Relaxed structures: P63/mmc Mo2GaC(10-10) on F-43m ZnTe(110)

2 cells of Mo2GaC(10-10) on 3 of ZnTe(110), with [1-210] along [001]; the film is strained by −0.1% and −1.5% in the plane and +1.1% along its normal. The learned potential PET-MAD placed the film on the substrate, for up to three pairs of terminations. DFT then relaxed up to 6 Å on each side of the interface, with the rest of the substrate held and the rest of the film rigid, and the same atoms of each slab alone.

The interface (20 C, 20 Ga, 40 Mo, 27 Te and 27 Zn atoms), relaxed in r2SCAN+rVV10:
134
Lattice="0 6.0853 0 -12.909 0 0 0 0 46.08" pbc="T T F"
Te -10.761 4.4 6.754
Te -6.458 4.4 6.754
Te -2.155 4.4 6.754
Zn -8.611 5.62 7.482
Zn -4.308 5.62 7.482
Zn -0.005 5.62 7.482
Zn -10.759 3.059 9.015
Zn -6.456 3.059 9.015
Zn -2.153 3.059 9.015
Te -8.609 1.528 9.119
Te -4.306 1.528 9.119
Te -0.003 1.528 9.119
Te -10.757 4.547 11.223
Te -6.454 4.547 11.223
Te -2.151 4.547 11.223
Zn -8.605 6.075 11.266
Zn -4.302 6.075 11.266
Zn 0.001 6.075 11.266
Te -8.606 1.521 13.389
Te -4.303 1.521 13.389
Te 0 1.521 13.389
Zn -10.758 3.043 13.389
Zn -6.455 3.043 13.389
Zn -2.151 3.043 13.389
Zn -8.606 0 15.54
Zn -4.303 0 15.54
Zn 0 0 15.54
Te -10.758 4.564 15.54
Te -6.455 4.564 15.54
Te -2.151 4.564 15.54
Te -8.606 1.521 17.692
Te -4.303 1.521 17.692
Te 0 1.521 17.692
Zn -10.758 3.043 17.692
Zn -6.455 3.043 17.692
Zn -2.151 3.043 17.692
Te -10.824 4.607 19.782
Te -6.39 4.608 19.782
Zn -8.608 6.003 19.771
Zn -4.206 0.066 19.921
Zn -0.1 0.064 19.917
Te -2.154 4.521 19.901
Zn -10.881 2.846 21.684
Zn -6.338 2.839 21.674
Te -8.609 1.532 21.842
Te -4.206 1.473 22.17
Te -0.106 1.483 22.159
Zn -2.162 3.236 22.242
Zn -8.566 5.905 23.798
Te -10.804 4.434 23.872
Te -6.366 4.405 23.88
Zn -4.285 0.001 24.534
Zn -0.018 0.012 24.499
Te -2.147 4.531 24.529
Ga -8.631 1.73 25.442
Mo -10.768 0.131 26.179
Mo -6.502 0.126 26.168
Ga -8.631 4.737 26.229
Mo -10.65 3.175 26.34
Mo -6.613 3.171 26.347
C -11.959 1.656 26.866
C -5.308 1.652 26.863
C -11.981 4.706 26.94
C -5.287 4.705 26.947
Mo -4.257 0.14 27.882
Mo -0.099 0.14 27.888
Mo -4.279 3.171 27.893
Mo -0.077 3.173 27.89
Ga -8.634 0.31 28.099
Ga -8.635 3.024 28.1
Ga -2.178 1.677 28.586
Ga -2.179 4.692 28.623
Mo -10.701 4.708 28.728
Mo -6.566 4.71 28.726
Mo -10.793 1.652 28.811
Mo -6.474 1.651 28.81
C -11.95 0.11 29.619
C -5.317 0.108 29.618
C -11.957 3.202 29.618
C -5.31 3.2 29.617
Ga -8.634 4.685 30.529
Ga -8.633 1.649 30.598
Mo -4.192 1.645 30.583
Mo -0.166 1.648 30.587
Mo -4.193 4.7 30.573
Mo -0.165 4.7 30.575
Mo -10.709 0.136 31.411
Mo -6.558 0.122 31.41
Ga -2.179 0.129 31.425
Mo -10.709 3.179 31.411
Mo -6.558 3.164 31.41
Ga -2.179 3.171 31.425
C -5.404 1.65 32.305
C -11.858 1.65 32.304
C -11.858 4.693 32.304
C -5.404 4.693 32.305
Ga -8.633 0.132 33.189
Mo -4.256 0.135 33.198
Mo -0.104 0.12 33.199
Ga -8.633 3.175 33.189
Mo -4.256 3.177 33.198
Mo -0.104 3.163 33.199
Mo -10.635 1.649 34.031
Mo -6.631 1.649 34.027
Ga -2.179 1.65 34.034
Mo -10.635 4.692 34.031
Mo -6.631 4.691 34.027
Ga -2.179 4.693 34.034
C -11.726 0.129 34.986
C -5.545 0.128 34.988
C -11.726 3.171 34.986
C -5.545 3.171 34.988
Mo -4.299 1.649 35.773
Mo -0.062 1.649 35.77
Mo -4.299 4.692 35.773
Mo -0.062 4.692 35.77
Ga -8.64 1.655 36.207
Ga -8.64 4.698 36.207
Ga -2.179 0.129 36.434
Ga -2.179 3.171 36.434
Mo -10.803 0.128 36.776
Mo -6.47 0.125 36.776
Mo -10.803 3.171 36.776
Mo -6.47 3.168 36.776
C -11.868 1.648 37.766
C -5.4 1.649 37.766
C -11.868 4.691 37.766
C -5.4 4.692 37.766
Mo -4.051 0.128 38.199
Mo -0.31 0.126 38.204
Mo -4.051 3.17 38.199
Mo -0.31 3.169 38.204
Ga -2.18 1.647 39.34
Ga -2.18 4.69 39.34

The strained slab of P63/mmc Mo2GaC(10-10) alone (20 C, 20 Ga and 40 Mo atoms), relaxed in r2SCAN+rVV10:
80
Lattice="0 6.0853 0 -12.909 0 0 0 0 28" pbc="T T F"
Ga -8.635 1.629 7.055
Ga -8.635 4.671 7.056
Mo -10.622 0.109 8.059
Mo -6.647 0.108 8.059
Mo -10.622 3.151 8.059
Mo -6.647 3.15 8.059
C -5.348 1.629 8.55
C -5.348 4.672 8.55
C -11.921 1.63 8.55
C -11.921 4.672 8.55
Mo -4.302 0.108 9.565
Mo -0.059 0.108 9.565
Mo -4.302 3.151 9.565
Mo -0.059 3.151 9.565
Ga -8.634 0.108 9.685
Ga -8.634 3.151 9.685
Ga -2.18 1.63 10.247
Ga -2.18 4.672 10.247
Mo -10.751 1.631 10.491
Mo -6.519 1.629 10.491
Mo -10.751 4.674 10.491
Mo -6.519 4.671 10.491
C -11.967 0.11 11.315
C -5.303 0.107 11.316
C -5.303 3.15 11.316
C -11.966 3.153 11.315
Ga -8.634 1.63 12.196
Ga -8.634 4.673 12.196
Mo -4.18 1.629 12.274
Mo -0.179 1.63 12.276
Mo -4.18 4.672 12.274
Mo -0.179 4.673 12.276
Mo -10.709 0.116 13.104
Mo -6.559 0.102 13.104
Ga -2.18 0.109 13.118
Mo -6.559 3.144 13.104
Mo -10.709 3.159 13.104
Ga -2.18 3.151 13.118
C -11.859 1.63 13.998
C -5.405 1.63 13.998
C -11.859 4.673 13.998
C -5.405 4.673 13.998
Ga -8.634 0.112 14.883
Mo -4.257 0.114 14.891
Mo -0.105 0.1 14.892
Mo -0.105 3.143 14.892
Ga -8.634 3.155 14.883
Mo -4.257 3.157 14.891
Mo -10.636 1.629 15.724
Mo -6.632 1.629 15.721
Ga -2.18 1.63 15.728
Mo -10.636 4.672 15.724
Mo -6.632 4.671 15.721
Ga -2.18 4.673 15.728
C -11.727 0.109 16.679
C -5.545 0.108 16.682
C -11.727 3.151 16.679
C -5.545 3.151 16.682
Mo -4.3 1.629 17.466
Mo -0.063 1.629 17.463
Mo -4.3 4.672 17.466
Mo -0.063 4.672 17.463
Ga -8.641 1.635 17.901
Ga -8.641 4.678 17.901
Ga -2.18 0.109 18.128
Ga -2.18 3.151 18.128
Mo -10.804 0.108 18.469
Mo -6.471 0.105 18.47
Mo -6.471 3.148 18.47
Mo -10.804 3.151 18.469
C -11.869 1.628 19.459
C -5.401 1.629 19.459
C -11.869 4.671 19.459
C -5.401 4.672 19.459
Mo -4.052 0.108 19.893
Mo -0.311 0.106 19.897
Mo -0.311 3.149 19.897
Mo -4.052 3.15 19.893
Ga -2.181 1.627 21.034
Ga -2.181 4.67 21.034
